Relaxed surfaces of InNi3N (Pm-3m)

Miller indices refer to the conventional cell with roughly a = 3.8 Å. A slab's termination, or an adsorbate's site, needn't be the most stable one. Unless it was free, the lattice is the bulk crystal's, which may come from another functional.

A (100) slab (4 In, 4 N and 12 Ni atoms), relaxed in r2SCAN with the first 10 atoms held:
20
Lattice="3.8374 0 0 0 3.8374 0 0 0 27.7707" pbc="T T F"
In 0 0 11.007
Ni 1.919 1.919 11.007
Ni 1.919 0 12.926
Ni 0 1.919 12.926
N 1.919 1.919 12.926
In 0 0 14.845
Ni 1.919 1.919 14.845
Ni 1.919 0 16.763
Ni 0 1.919 16.763
N 1.919 1.919 16.763
In 0 0 6.954
Ni 1.919 1.919 7.275
Ni 1.919 0 9.1
Ni 0 1.919 9.1
N 1.919 1.919 9.097
In 0 0 18.712
Ni 1.919 1.919 18.686
Ni 1.919 0 20.519
Ni 0 1.919 20.519
N 1.919 1.919 20.607

A (111) slab (12 In, 12 N and 36 Ni atoms), relaxed in r2SCAN:
60
Lattice="5.4268 0 0 0 9.3996 0 0 0 27.633" pbc="T T F"
N 0 0.108 7.517
In 0 3.245 7.949
In 2.713 7.671 8.013
Ni 1.448 0.705 8.272
Ni 3.979 0.705 8.272
Ni 0 7.92 8.322
Ni 2.713 3.184 8.43
Ni 1.399 5.466 8.455
Ni 4.028 5.466 8.455
N 2.713 1.586 9.352
N 0 6.272 9.355
In 0 0.022 10.505
Ni 2.713 0.01 10.514
Ni 1.343 2.333 10.492
Ni 4.084 2.333 10.492
Ni 0 4.695 10.506
In 2.713 4.702 10.533
Ni 1.326 7.081 10.527
Ni 4.101 7.081 10.527
N 0 3.136 11.581
N 2.713 7.832 11.585
Ni 0 1.574 12.701
In 2.713 1.571 12.694
Ni 1.349 3.917 12.725
Ni 4.077 3.917 12.725
In 0 6.258 12.706
Ni 2.713 6.275 12.727
Ni 1.361 8.605 12.71
Ni 4.066 8.605 12.71
N 0 0.001 13.809
N 2.713 4.698 13.824
Ni 1.364 0.783 14.908
Ni 4.063 0.783 14.908
In 0 3.129 14.939
Ni 2.713 3.126 14.932
Ni 1.352 5.494 14.923
Ni 4.074 5.494 14.923
Ni 0 7.825 14.906
In 2.713 7.842 14.927
N 0 6.267 16.048
N 2.713 1.564 16.052
Ni 2.713 0.005 17.127
Ni 1.371 2.366 17.141
Ni 4.056 2.366 17.141
Ni 0 4.69 17.119
In 2.713 4.677 17.128
Ni 1.388 7.018 17.106
Ni 4.039 7.018 17.106
In 0 9.397 17.1
N 0 3.114 18.281
N 2.713 7.827 18.278
Ni 0 1.516 19.203
Ni 1.314 8.634 19.178
Ni 4.113 8.634 19.178
Ni 2.713 6.179 19.311
Ni 1.266 3.995 19.361
Ni 4.161 3.995 19.361
In 0 6.429 19.62
In 2.713 1.455 19.684
N 2.713 4.591 20.116

A (310) slab (18 In, 18 N and 54 Ni atoms), relaxed in r2SCAN:
90
Lattice="7.6747 0 0 0 12.1348 0 0 0 25.2613" pbc="T T F"
In 4.078 8.297 7.483
In 7.434 8.297 7.483
Ni 5.756 4.049 7.634
Ni 1.919 9.596 7.606
N 5.756 2.281 7.829
N 1.919 2.211 7.928
Ni 0.066 2.373 7.935
Ni 3.771 2.373 7.935
Ni 1.919 0.458 8.351
In 0.226 5.063 8.431
In 3.611 5.063 8.431
Ni 5.756 0.566 8.541
Ni 5.756 6.605 8.53
Ni 1.919 7.13 8.469
N 1.919 10.818 8.954
Ni 3.864 10.788 8.959
Ni 7.648 10.788 8.959
N 5.756 10.887 8.954
Ni 1.919 3.187 9.497
Ni 5.756 9.073 9.525
Ni 5.756 2.749 9.701
Ni 1.919 9.162 9.955
In 0.071 1.119 10.187
In 3.767 1.119 10.187
N 1.919 7.331 10.286
Ni 3.854 7.281 10.278
N 5.756 7.28 10.255
Ni 7.658 7.281 10.278
Ni 1.919 5.491 10.663
Ni 5.756 11.499 10.783
Ni 5.756 5.479 10.872
Ni 1.919 11.483 10.866
Ni 0.02 3.633 11.335
Ni 3.817 3.633 11.335
N 5.756 3.646 11.311
N 1.919 3.688 11.324
In 3.895 9.698 11.476
In 7.617 9.698 11.476
Ni 1.919 1.821 11.982
Ni 5.756 1.814 12
Ni 1.919 7.866 12.127
Ni 5.756 7.879 12.101
Ni 0 0 12.631
N 1.919 0.004 12.649
Ni 3.837 0 12.631
In 0 6.067 12.631
In 3.837 6.067 12.631
N 5.756 12.131 12.612
Ni 5.756 4.269 13.135
Ni 1.919 4.256 13.16
Ni 1.919 10.321 13.262
Ni 5.756 10.314 13.279
In 0.058 2.437 13.786
In 3.78 2.437 13.786
N 5.756 8.446 13.937
Ni 3.857 8.501 13.926
Ni 7.655 8.501 13.926
N 1.919 8.489 13.951
Ni 5.756 0.652 14.395
Ni 1.919 6.656 14.389
Ni 1.919 0.636 14.479
Ni 5.756 6.644 14.598
N 5.756 4.804 14.975
Ni 0.016 4.854 14.983
N 1.919 4.855 15.006
Ni 3.821 4.854 14.983
In 3.908 11.016 15.075
In 7.604 11.016 15.075
Ni 5.756 2.972 15.306
Ni 1.919 9.386 15.56
Ni 1.919 3.062 15.736
Ni 5.756 8.948 15.764
N 1.919 1.248 16.308
Ni 0.027 1.347 16.302
Ni 3.81 1.347 16.302
N 5.756 1.317 16.307
Ni 1.919 5.529 16.731
Ni 1.919 11.569 16.72
Ni 5.756 5.004 16.793
In 4.064 7.072 16.831
In 7.449 7.072 16.831
Ni 5.756 11.677 16.91
Ni 3.904 9.762 17.326
Ni 7.608 9.762 17.326
N 5.756 9.924 17.333
N 1.919 9.854 17.432
Ni 1.919 8.085 17.627
Ni 5.756 2.539 17.656
In 0.241 3.838 17.778
In 3.596 3.838 17.778

A (211) slab (7 In, 7 N and 21 Ni atoms), relaxed in r2SCAN with the first 12 atoms held:
35
Lattice="5.4268 0 0 0 6.6465 0 0 0 25.3062" pbc="T T F"
Ni 1.357 4.431 11.086
Ni 4.07 4.431 11.086
Ni 0 0 11.87
In 2.713 0 11.87
N 2.713 3.323 11.87
Ni 1.357 2.215 12.653
Ni 4.07 2.215 12.653
N 0 1.108 13.436
In 0 4.431 13.436
Ni 2.713 4.431 13.436
Ni 1.357 0 14.22
Ni 4.07 0 14.22
In 0 0.148 7.035
Ni 2.713 0.144 7.288
Ni 1.322 2.208 8.166
Ni 4.104 2.208 8.166
In 2.713 4.402 8.172
N 2.713 1.133 8.767
Ni 0 4.364 8.776
Ni 1.382 6.564 9.529
Ni 4.044 6.564 9.529
In 0 2.202 10.335
N 0 5.502 10.266
Ni 2.713 2.156 10.382
Ni 0 2.257 14.955
In 2.713 2.261 14.966
N 2.713 5.528 15.068
Ni 1.309 4.477 15.813
Ni 4.118 4.477 15.813
Ni 2.713 0.122 16.582
N 0 3.342 16.552
In 0 6.557 16.696
Ni 1.255 2.129 17.181
Ni 4.172 2.129 17.181
N 2.713 1.435 17.796
